Relaxed point defects in NbO2 (I41/a)

Each is one defect in a periodic cell, named by the atoms that it adds and removes. Nearby atoms may have rearranged, and its site needn't be the most stable one. Unless it was free, the lattice is the bulk crystal's, which may come from another functional.

One interstitial N atom (NNb32O64, charge -3), loosely relaxed in r2SCAN:
97
Lattice="-6.8641 -6.8641 -2.9949 -6.8641 6.8641 -2.9949 0 0 -11.9797" pbc="T T T"
O -11.924 0.16 -16.43
O -6.962 -5.108 -14.97
Nb -8.746 -2.088 -14.972
O -9.921 1.643 -14.991
O -10.661 -1.807 -14.949
O -7.195 1.688 -14.731
Nb -8.577 -5.085 -13.654
Nb -5.19 -1.619 -13.659
O -8.389 -0.466 -13.733
Nb -5.179 4.981 -13.637
O -11.985 0.316 -13.527
O -5.185 0.299 -13.467
O -8.451 3.789 -13.531
O -5.023 -3.64 -13.411
Nb -8.777 1.76 -13.393
O -5.209 3.062 -13.438
O -8.604 -3.032 -13.245
Nb -5.218 -5.184 -12.144
Nb -1.881 -1.733 -12.078
O -7.139 -5.097 -12.024
O -10.553 -1.891 -11.985
O -6.569 -1.665 -11.995
O -3.829 -1.705 -11.98
Nb -8.639 -1.302 -11.99
N -9.732 0.541 -11.989
O -7.256 1.611 -12.017
O -3.338 1.69 -12.031
O -6.56 5.225 -12.015
Nb -11.576 1.623 -11.851
O -9.891 2.772 -11.928
Nb -5.259 1.661 -11.798
O -5.272 3.239 -10.55
O -5.099 -3.853 -10.493
O -8.534 -2.989 -10.537
O -1.717 -0.24 -10.53
Nb -8.689 1.716 -10.474
Nb -5.252 -1.908 -10.424
O -11.993 0.116 -10.411
O -5.24 0.161 -10.426
O -8.34 3.703 -10.378
Nb -8.491 -4.938 -10.295
O -8.298 -0.348 -10.264
Nb -5.246 5.236 -10.323
O -3.656 -1.59 -9.24
Nb -5.021 1.713 -9.115
O -6.925 -5.164 -8.96
O -10.632 -1.755 -9.022
O -10.122 1.659 -8.955
O -7.098 1.735 -8.995
O -6.633 -1.853 -8.933
Nb -1.681 -1.679 -8.867
O -3.103 1.792 -8.943
O -6.729 5.246 -8.884
Nb -8.713 -1.741 -8.826
Nb -5.032 -1.638 -7.679
Nb -8.591 1.918 -7.714
O -1.698 -0.078 -7.602
Nb -5.189 4.966 -7.635
O -8.609 -0.161 -7.526
O -11.972 0.34 -7.523
O -5.13 0.302 -7.467
O -8.594 3.825 -7.492
O -5.111 -3.637 -7.445
O -8.564 -3.26 -7.41
O -5.215 3.037 -7.422
Nb -11.974 -1.613 -7.303
Nb -5.299 -5.186 -6.192
Nb -8.404 -1.673 -6.203
Nb -1.855 -1.588 -6.178
O -7.232 1.654 -6.169
O -3.77 -1.766 -5.958
O -6.472 -1.726 -6.019
O -3.214 1.757 -5.999
O -6.524 5.142 -5.978
O -7.215 -5.178 -5.943
O -10.449 -1.697 -5.904
Nb -11.81 1.688 -5.865
O -9.849 1.693 -5.939
Nb -5.258 1.665 -5.77
Nb -8.458 5.14 -5.777
O -8.573 -3.082 -4.697
Nb -1.673 1.595 -4.651
O -5.07 -3.864 -4.554
O -8.503 -0.408 -4.454
O -5.116 0.071 -4.517
Nb -8.246 1.519 -4.455
O -5.165 3.285 -4.543
O -1.762 -0.33 -4.42
O -8.532 3.555 -4.437
Nb -8.597 -5.036 -4.285
Nb -5.139 -1.904 -4.335
Nb -5.152 1.687 -3.16
O -6.693 -1.96 -3.036
O -3.608 -1.79 -3.016
O -3.168 1.713 -2.984
O -6.674 5.227 -3.007
O -1.707 -0.191 -1.46

One interstitial N atom (NNb32O64, charge -1, atomic moments summing to 1.8 μB), loosely relaxed in r2SCAN:
97
Lattice="-6.8641 -6.8641 -2.9949 -6.8641 6.8641 -2.9949 0 0 -11.9797" pbc="T T T"
O -12.078 0.119 -16.492
O -10.732 -1.755 -15.029
O -7.011 1.699 -14.997
O -10.111 1.77 -14.971
Nb -8.498 4.911 -14.907
Nb -8.779 -1.63 -14.823
Nb -5.149 -1.611 -13.656
Nb -8.546 2.133 -13.595
O -8.57 -3.218 -13.458
O -8.558 -0.076 -13.521
O -5.204 0.326 -13.463
O -11.868 0.355 -13.464
O -4.972 3.001 -13.479
O -5.19 -3.65 -13.41
O -9.703 3.953 -13.409
N -7.443 3.952 -13.408
Nb -5.57 4.869 -13.426
Nb -11.964 -1.585 -13.283
Nb -8.35 -1.646 -12.165
O -3.718 -1.62 -12.162
Nb -5.266 -5.229 -12.131
O -3.224 1.599 -12.05
O -7.221 -5.191 -12.012
O -9.902 1.73 -11.988
O -7.205 1.679 -12
O -10.38 -1.704 -11.931
O -6.402 -1.72 -11.902
Nb -8.612 5.099 -11.904
Nb -11.858 1.683 -11.807
Nb -5.254 1.652 -11.817
O -6.539 5.415 -11.755
Nb -1.698 1.625 -10.666
O -5.132 3.239 -10.567
O -5.27 -3.839 -10.469
O -8.48 -3.075 -10.507
Nb -4.747 -1.973 -10.511
O -1.765 -0.371 -10.521
O -5.069 0.129 -10.472
O -8.587 3.622 -10.483
Nb -8.555 -5.005 -10.355
O -8.505 -0.359 -10.398
O -11.946 0.152 -10.414
Nb -8.546 1.572 -10.366
Nb -5.003 1.701 -9.156
O -7.015 -5.276 -9.059
O -10.507 -1.774 -9.103
O -6.448 -1.756 -9.141
O -10.09 1.785 -8.978
O -3.071 1.765 -8.996
O -6.67 5.159 -8.977
O -7.022 1.824 -8.945
Nb -8.478 -1.732 -8.776
O -3.89 -1.585 -8.763
Nb -8.571 1.894 -7.662
Nb -5.089 4.975 -7.686
O -1.77 -0.188 -7.613
O -5.212 -3.603 -7.503
Nb -11.637 -1.584 -7.501
O -8.574 -0.074 -7.459
O -11.872 0.343 -7.51
O -5.259 0.355 -7.494
O -8.569 3.864 -7.475
O -8.564 -3.322 -7.359
Nb -5.516 -1.566 -7.426
O -5.102 3.06 -7.444
Nb -5.263 -5.155 -6.151
Nb -8.595 -1.668 -6.15
Nb -1.906 -1.669 -6.202
O -3.242 1.67 -6.065
O -7.208 -5.264 -5.966
O -3.849 -1.719 -6.025
O -9.937 1.791 -5.988
O -7.214 1.789 -5.975
O -6.383 5.157 -5.967
Nb -8.334 5.266 -5.937
O -10.671 -1.757 -5.839
O -6.6 -1.724 -5.784
Nb -11.862 1.685 -5.82
Nb -5.281 1.706 -5.814
Nb -1.698 1.629 -4.692
O -8.54 3.761 -4.661
O -5.137 0.148 -4.557
O -5.144 -3.812 -4.522
O -8.636 -3.109 -4.501
O -1.691 -0.372 -4.506
O -8.641 -0.257 -4.487
O -5.046 3.228 -4.48
Nb -8.576 -5.011 -4.384
Nb -5.148 -1.883 -4.268
Nb -8.575 1.725 -4.309
O -6.396 5.207 -3.234
O -7.032 -5.181 -3.074
Nb -5 1.656 -3.13
O -6.734 -1.749 -3.034
O -3.58 -1.678 -2.987
O -3.034 1.531 -3
O -1.592 -0.38 -1.444

One interstitial N atom (NNb32O64, charge +1), loosely relaxed in r2SCAN:
97
Lattice="-6.8641 -6.8641 -2.9949 -6.8641 6.8641 -2.9949 0 0 -11.9797" pbc="T T T"
O -11.897 0.341 -16.471
O -9.829 1.548 -15.189
O -10.649 -1.675 -14.961
Nb -11.934 1.722 -14.961
O -7.008 -5.071 -14.947
O -7.227 1.759 -14.935
O -6.653 5.344 -14.864
Nb -8.69 -1.69 -14.8
Nb -5.133 -1.647 -13.655
Nb -5.138 5.008 -13.561
O -8.609 -0.113 -13.496
O -5.2 0.3 -13.528
O -5.22 3.098 -13.495
O -8.405 3.86 -13.498
O -8.605 -3.218 -13.38
O -12.056 0.358 -13.404
Nb -8.953 1.996 -13.448
Nb -11.985 -1.688 -13.267
O -5.193 -3.654 -13.242
O -7.165 -5.38 -12.146
Nb -8.429 -1.625 -12.144
Nb -1.805 -1.645 -12.144
O -7.298 1.74 -12.051
O -6.491 -1.691 -11.954
O -3.754 -1.695 -11.986
O -3.314 1.734 -12.013
O -10.467 -1.586 -11.893
O -6.475 5.26 -11.941
O -9.968 1.554 -11.792
Nb -5.353 1.613 -11.825
Nb -8.428 5.229 -11.83
O -12.045 0.397 -10.553
Nb -1.742 1.604 -10.645
O -8.542 3.648 -10.573
Nb -8.204 -4.89 -10.53
O -6.266 -3.919 -10.531
N -4.011 -3.949 -10.521
O -8.69 -2.997 -10.458
O -8.469 -0.315 -10.484
O -1.826 -0.329 -10.457
O -5.112 0.066 -10.471
O -5.141 3.206 -10.535
Nb -5.11 -2.159 -10.437
Nb -8.544 1.624 -10.279
Nb -4.937 1.612 -9.155
Nb -5.159 -4.918 -9.036
O -6.611 -1.665 -8.966
O -3.639 -1.681 -8.974
O -10.637 -1.519 -8.958
O -10.101 1.688 -8.969
Nb -8.686 -1.637 -8.852
O -6.951 1.739 -8.934
O -2.986 1.752 -8.905
O -6.65 5.16 -8.895
O -7.287 -5.224 -8.816
Nb -8.526 1.877 -7.686
Nb -5.123 -1.728 -7.635
Nb -5.112 4.981 -7.582
O -8.642 -3.239 -7.535
O -1.661 -0.142 -7.457
O -5.062 0.237 -7.483
O -5.044 3.094 -7.474
O -5.159 -3.82 -7.368
O -8.539 -0.144 -7.374
O -11.97 0.389 -7.395
O -8.503 3.81 -7.444
Nb -12.016 -1.654 -7.285
O -2.992 1.741 -6.206
Nb -8.435 -1.73 -6.147
Nb -1.822 -1.698 -6.141
O -7.063 1.731 -6.098
Nb -5.367 -5.359 -6
O -7.298 -5.15 -6.013
O -6.49 -1.825 -6.031
O -3.76 -1.819 -6.01
O -6.459 5.316 -6.01
O -10.482 -1.661 -5.914
O -9.864 1.823 -5.943
Nb -4.989 1.655 -5.822
Nb -11.819 1.869 -5.842
Nb -8.431 5.174 -5.824
O -5.13 -3.87 -4.614
Nb -8.259 1.569 -4.574
O -5.13 3.304 -4.592
O -8.618 -3.052 -4.526
O -8.456 -0.36 -4.513
O -1.798 -0.32 -4.506
O -5.173 0.064 -4.534
Nb -2.082 1.59 -4.456
O -8.484 3.64 -4.461
Nb -8.596 -4.975 -4.258
Nb -5.132 -1.902 -4.315
Nb -5.119 1.689 -3.206
O -6.698 -1.824 -3.037
O -3.559 -1.743 -3.041
O -3.16 1.751 -2.796
O -1.698 -0.126 -1.566

One interstitial N atom (NNb32O64, charge +3), loosely relaxed in r2SCAN:
97
Lattice="-6.8641 -6.8641 -2.9949 -6.8641 6.8641 -2.9949 0 0 -11.9797" pbc="T T T"
Nb -12.063 -1.612 -16.643
O -12.143 0.366 -16.227
O -7.287 -5.257 -14.997
O -10.67 -1.705 -15.007
O -10.23 1.742 -14.999
O -7.124 1.711 -14.979
O -6.8 5.022 -14.876
Nb -8.733 -1.706 -14.833
Nb -8.657 1.858 -13.68
Nb -5.187 -1.911 -13.605
O -5.255 -3.851 -13.515
O -8.606 -3.297 -13.524
O -12.024 0.257 -13.463
O -5.135 3.152 -13.454
O -8.788 3.789 -13.462
O -8.59 -0.174 -13.412
O -5.149 0.239 -13.412
Nb -8.506 -1.77 -12.174
Nb -1.87 -1.771 -12.164
O -3.028 1.916 -12.18
O -7.212 2.008 -12.202
O -7.334 -5.132 -12.048
O -6.536 -1.748 -11.969
O -3.864 -1.724 -11.971
Nb -5.137 1.661 -12.045
Nb -11.771 1.787 -12.019
O -10.508 -1.746 -11.89
O -9.822 1.682 -11.898
O -6.534 5.059 -11.933
Nb -8.478 5.082 -11.845
Nb -5.398 -5.045 -11.711
N -6.267 0.541 -10.591
O -4.028 0.522 -10.571
O -8.542 -3.091 -10.522
Nb -5.195 -1.247 -10.451
O -8.706 -0.398 -10.461
O -1.626 -0.389 -10.49
O -11.928 0.268 -10.491
Nb -8.153 1.466 -10.521
Nb -2.1 1.483 -10.486
O -5.169 -3.537 -10.432
O -5.107 3.066 -10.434
O -8.539 3.582 -10.445
Nb -8.55 -5.036 -10.288
Nb -5.15 5.082 -10.333
Nb -11.77 1.743 -9.225
O -6.976 -5.165 -8.97
O -6.622 -1.799 -8.975
O -3.733 -1.72 -8.973
Nb -5.179 1.483 -9.047
O -9.843 1.705 -8.996
O -10.682 -1.805 -8.918
Nb -8.758 -1.775 -8.892
O -6.681 5.205 -8.945
O -7.228 1.839 -8.788
O -3.113 1.832 -8.831
O -12.041 0.394 -7.694
Nb -5.189 -1.532 -7.649
O -8.547 -0.2 -7.597
O -1.731 -0.199 -7.588
Nb -5.181 4.967 -7.597
O -5.091 -3.618 -7.492
O -5.217 3.039 -7.497
O -8.653 3.779 -7.521
O -8.562 -3.251 -7.38
Nb -12.095 -1.564 -7.258
O -5.171 0.422 -7.331
Nb -8.663 1.854 -7.283
O -7.043 -5.139 -6.059
Nb -8.498 -1.676 -6.149
Nb -1.867 -1.71 -6.15
O -10.476 -1.67 -5.961
O -6.51 -1.684 -6.024
O -3.814 -1.683 -6.005
Nb -12.185 1.366 -5.951
O -10.159 1.602 -6.01
O -7.205 1.723 -5.975
O -3.24 1.773 -6.006
O -6.548 5.168 -6.008
Nb -8.495 5.185 -5.848
Nb -5.205 1.754 -5.703
Nb -8.439 -4.987 -4.713
Nb -1.66 1.604 -4.656
O -8.684 3.581 -4.656
O -5.18 -3.868 -4.499
O -8.485 -3.061 -4.491
O -8.618 -0.332 -4.536
O -1.761 -0.329 -4.459
O -5.163 0.211 -4.464
Nb -5.19 -1.911 -4.374
O -5.204 3.248 -4.379
Nb -8.691 1.599 -4.348
O -6.677 -1.654 -3.05
O -3.687 -1.727 -3.061
Nb -5.094 1.715 -2.987
O -3.091 1.711 -2.981
O -1.774 -0.173 -1.463

One interstitial N atom (NNb32O64, charge -2, atomic moments summing to 0.9 μB), loosely relaxed in r2SCAN:
97
Lattice="-6.8641 -6.8641 -2.9949 -6.8641 6.8641 -2.9949 0 0 -11.9797" pbc="T T T"
O -11.848 0.259 -16.505
O -6.992 -5.192 -15.024
O -10.738 -1.692 -15.041
O -10.093 1.777 -14.993
O -7.033 1.693 -14.914
Nb -8.787 -1.825 -14.815
Nb -5.151 -1.537 -13.66
Nb -8.586 1.788 -13.641
O -8.556 -3.391 -13.498
O -8.587 -0.244 -13.473
O -11.966 0.359 -13.535
O -5.236 3.182 -13.528
O -8.644 3.779 -13.503
O -5.262 -3.566 -13.426
O -5.143 0.39 -13.431
Nb -5.557 5.202 -13.39
N -7.433 6.224 -13.404
Nb -11.982 -1.559 -13.265
O -3.709 -1.881 -12.2
Nb -8.366 -1.803 -12.163
Nb -5.27 -5.077 -12.121
Nb -1.618 -1.554 -11.97
O -3.269 1.649 -11.979
O -9.968 1.666 -12.029
O -7.229 1.749 -12.017
O -7.221 -5.216 -11.929
O -10.394 -1.777 -11.927
O -6.418 -1.716 -11.913
Nb -11.907 1.719 -11.834
Nb -5.276 1.811 -11.844
O -6.546 4.868 -11.686
O -8.659 3.65 -10.687
Nb -1.678 1.236 -10.597
O -5.085 -3.714 -10.481
Nb -4.744 -1.709 -10.535
O -2.838 -0.58 -10.454
O -8.524 -0.313 -10.515
O -5.263 0.238 -10.52
O -4.944 3.267 -10.481
O -8.505 -3.112 -10.41
O -12.005 0.151 -10.445
Nb -8.576 -5.033 -10.337
Nb -8.594 1.631 -10.347
O -6.463 -1.69 -9.185
O -7.039 -5.264 -9.06
O -10.513 -1.704 -9.109
Nb -5.004 1.737 -9.139
O -10.161 1.792 -8.98
O -7.01 1.819 -8.982
O -6.683 5.061 -8.964
Nb -1.759 -1.629 -8.947
O -3.047 1.63 -8.938
O -3.904 -1.823 -8.757
Nb -8.465 -1.673 -8.798
Nb -8.583 1.841 -7.702
Nb -5.094 4.989 -7.669
O -8.551 -3.333 -7.563
O -5.315 -3.616 -7.487
Nb -11.647 -1.56 -7.501
Nb -5.552 -1.595 -7.451
O -5.219 0.31 -7.498
O -11.877 0.368 -7.489
O -1.746 -0.305 -7.411
O -8.621 -0.09 -7.4
O -5.105 3.052 -7.446
O -8.555 3.821 -7.409
Nb -5.299 -5.165 -6.167
Nb -8.576 -1.749 -6.171
Nb -1.933 -1.876 -6.108
O -3.243 1.626 -6.055
O -3.871 -1.779 -6.02
O -7.203 1.779 -6.032
O -9.906 1.881 -5.989
O -6.393 5.171 -5.963
O -7.25 -5.215 -5.933
O -10.645 -1.701 -5.858
Nb -8.342 5.112 -5.852
O -6.599 -1.714 -5.779
Nb -5.26 1.697 -5.804
Nb -11.875 1.795 -5.832
O -1.704 -0.429 -4.573
Nb -1.723 1.538 -4.59
O -4.988 3.259 -4.551
O -5.179 -3.788 -4.545
O -8.63 -3.148 -4.499
O -8.627 -0.328 -4.495
O -5.129 0.158 -4.511
Nb -8.554 1.589 -4.39
O -8.43 3.726 -4.423
Nb -5.16 -1.858 -4.254
Nb -8.585 -5.119 -4.25
O -6.379 5.114 -3.272
Nb -5.024 1.758 -3.137
O -6.739 -1.716 -3.014
O -3.575 -1.744 -2.982
O -3.076 1.675 -2.956
O -1.752 -0.24 -1.651
